Relaxed structures: C2/c Nb2O5(100) on Pmc21 AlGaN2(100) [wurtzite (11-20)]

1 cell of Nb2O5(100) on 1 of AlGaN2(100), with [010] along [001]; the film is strained by +4.5% and −2.0% in the plane and −0.9% along its normal. The learned potential PET-MAD placed the film on the substrate, for up to three pairs of terminations. DFT then relaxed up to 6 Å on each side of the interface, with the rest of the substrate held and the rest of the film rigid, and the same atoms of each slab alone.

The interface (12 Al, 12 Ga, 24 N, 12 Nb and 30 O atoms), relaxed in r2SCAN+rVV10:
90
Lattice="5.0877 0 0 0 5.4351 0 0 0 50.4" pbc="T T F"
N 0.616 0.947 7.306
N 3.158 4.485 7.306
Ga 2.424 0.736 7.486
Ga 4.968 4.695 7.486
Al 0.004 1.836 8.814
N 3.204 1.845 8.839
N 0.656 3.588 8.84
Al 2.545 3.597 8.813
Ga 2.541 0.906 10.439
N 0.579 0.953 10.416
N 3.122 4.481 10.415
Ga 5.083 4.528 10.44
N 3.194 1.85 11.989
Al 5.086 1.818 11.991
N 0.649 3.585 11.99
Al 2.541 3.617 11.99
N 0.58 0.944 13.559
Ga 2.542 0.915 13.559
N 3.124 4.491 13.559
Ga 5.086 4.52 13.559
Al 0 1.816 15.129
N 3.199 1.854 15.129
N 0.655 3.581 15.129
Al 2.544 3.619 15.129
N 0.58 0.944 16.7
Ga 2.542 0.915 16.7
N 3.124 4.491 16.7
Ga 5.086 4.52 16.7
Al 0 1.816 18.271
N 3.199 1.854 18.271
N 0.655 3.581 18.271
Al 2.544 3.619 18.271
N 0.583 0.94 19.835
Ga 2.541 0.915 19.841
N 3.127 4.492 19.846
Ga 5.086 4.521 19.835
Al 0.003 1.814 21.408
N 3.199 1.844 21.414
N 0.649 3.583 21.401
Al 2.538 3.611 21.408
N 0.607 0.924 22.955
Ga 2.559 0.894 22.994
N 3.116 4.485 23.002
Ga 5.066 4.521 22.966
N 3.311 1.849 24.496
Al 2.484 3.524 24.477
N 0.608 3.574 24.484
Al 0.089 1.764 24.555
O 1.167 0.772 25.766
O 2.255 3.439 26.276
Nb 2.799 1.465 26.539
O 3.918 5.373 26.479
Nb 0.379 4.165 26.552
O 4.589 2.602 26.834
O 1.053 4.625 28.297
O 2.284 1.775 28.359
O 3.924 3.774 29.64
O 4.528 1.06 29.674
Nb 0.446 5.053 30.044
Nb 2.924 2.336 30.057
O 2.049 0.458 30.828
O 1.312 3.18 30.814
O 3.861 2.142 31.933
O 4.586 4.858 31.935
Nb 2.989 0.265 32.709
Nb 0.368 2.982 32.712
O 1.41 1.577 33.096
O 1.949 4.293 33.094
O 3.658 0.749 34.436
O 4.788 3.469 34.437
O 1.949 2.649 35.776
O 1.411 5.366 35.777
Nb 2.99 1.244 36.158
Nb 0.367 3.963 36.16
O 4.586 2.088 36.938
O 3.86 4.803 36.937
O 2.042 1.049 38.049
O 1.317 3.767 38.046
Nb 0.43 1.886 38.81
Nb 2.929 4.603 38.81
O 4.531 0.443 39.201
O 3.913 3.16 39.205
O 1.019 2.364 40.565
O 2.337 5.082 40.563
Nb 0.506 2.415 42.375
Nb 2.843 5.133 42.374
O 4.146 1.086 42.506
O 4.277 3.8 42.5
O 1.577 0.931 43.093
O 1.757 3.651 43.098

The strained slab of C2/c Nb2O5(100) alone (12 Nb and 30 O atoms), relaxed in r2SCAN+rVV10:
42
Lattice="5.0877 0 0 0 5.4351 0 0 0 30.72" pbc="T T F"
O 1.544 0.606 6.699
O 1.794 3.325 6.704
O 4.131 0.411 7.335
O 4.295 3.125 7.334
Nb 2.825 1.767 7.416
Nb 0.501 4.484 7.418
O 2.304 1.849 9.234
O 1.021 4.567 9.236
O 4.507 1.043 10.6
O 3.904 3.761 10.599
Nb 2.904 2.315 10.978
Nb 0.418 5.032 10.979
O 2.029 0.446 11.745
O 1.294 3.162 11.744
O 3.844 2.129 12.861
O 4.569 4.845 12.864
Nb 2.971 0.252 13.638
Nb 0.351 2.969 13.64
O 1.392 1.564 14.025
O 1.932 4.28 14.022
O 3.64 0.736 15.364
O 4.771 3.456 15.366
O 1.931 2.636 16.705
O 1.393 5.353 16.705
Nb 2.973 1.231 17.087
Nb 0.349 3.95 17.089
O 4.569 2.075 17.867
O 3.843 4.79 17.866
O 2.025 1.036 18.978
O 1.3 3.754 18.975
Nb 0.413 1.873 19.739
Nb 2.912 4.59 19.738
O 4.514 0.43 20.13
O 3.895 3.147 20.134
O 1.002 2.351 21.494
O 2.319 5.069 21.491
Nb 0.488 2.402 23.304
Nb 2.826 5.12 23.303
O 4.128 1.073 23.435
O 4.26 3.787 23.428
O 1.56 0.918 24.022
O 1.74 3.638 24.027

The interface (12 Al, 12 Ga, 24 N, 12 Nb and 30 O atoms), relaxed in r2SCAN+rVV10:
90
Lattice="5.0877 0 0 0 5.4351 0 0 0 50.4" pbc="T T F"
N 3.234 1.844 7.251
N 0.689 3.591 7.251
Al 4.994 1.993 7.463
Al 2.449 3.441 7.466
N 0.597 0.937 8.819
Ga 2.554 0.9 8.768
Ga 0.01 4.534 8.769
N 3.14 4.497 8.821
Al 0.003 1.819 10.41
N 3.195 1.841 10.385
N 0.65 3.593 10.385
Al 2.546 3.615 10.411
N 0.588 0.94 11.963
Ga 2.547 0.913 11.959
Ga 0.003 4.521 11.959
N 3.132 4.494 11.963
Al 0 1.816 13.528
N 3.199 1.854 13.528
N 0.655 3.581 13.528
Al 2.544 3.619 13.528
N 0.58 0.944 15.099
Ga 2.542 0.915 15.099
N 3.124 4.491 15.099
Ga 5.086 4.52 15.099
Al 0 1.816 16.669
N 3.199 1.854 16.669
N 0.655 3.581 16.669
Al 2.544 3.619 16.669
N 0.58 0.944 18.24
Ga 2.542 0.915 18.24
N 3.124 4.491 18.24
Ga 5.086 4.52 18.24
Al 5.087 1.818 19.807
N 3.195 1.85 19.816
N 0.651 3.585 19.809
Al 2.542 3.619 19.813
N 0.577 0.939 21.37
Ga 2.532 0.908 21.375
N 3.128 4.492 21.38
Ga 5.086 4.52 21.382
Al 5.072 1.816 22.941
N 0.678 3.564 22.932
N 3.19 1.857 22.965
Al 2.562 3.613 22.967
Ga 2.475 0.846 24.421
N 0.539 0.916 24.448
Ga 0.057 4.488 24.505
N 3.233 4.512 24.462
O 1.142 3.456 25.843
O 2.175 0.704 26.327
O 3.866 2.669 26.514
Nb 0.338 1.474 26.589
Nb 2.759 4.2 26.583
O 4.516 5.359 26.857
O 0.964 1.876 28.358
O 2.234 4.445 28.407
O 3.841 1.02 29.706
O 4.455 3.744 29.74
Nb 0.365 2.297 30.108
Nb 2.847 5.013 30.116
O 1.232 0.421 30.872
O 1.971 3.136 30.888
O 4.506 2.101 31.995
O 3.782 4.82 31.993
Nb 0.288 0.225 32.772
Nb 2.909 2.942 32.769
O 1.869 1.536 33.154
O 1.33 4.255 33.157
O 4.709 0.712 34.497
O 3.578 3.427 34.496
O 1.331 2.609 35.837
O 1.869 5.326 35.836
Nb 0.287 1.205 36.22
Nb 2.91 3.922 36.218
O 3.78 2.046 36.997
O 4.507 4.766 36.999
O 1.238 1.01 38.106
O 1.962 3.727 38.109
Nb 2.849 1.845 38.87
Nb 0.351 4.564 38.87
O 3.833 0.402 39.265
O 4.452 3.121 39.261
O 2.257 2.325 40.623
O 0.939 5.042 40.625
Nb 2.763 2.376 42.434
Nb 0.426 5.093 42.435
O 4.197 1.042 42.56
O 4.066 3.763 42.567
O 1.677 0.893 43.158
O 1.498 3.609 43.154
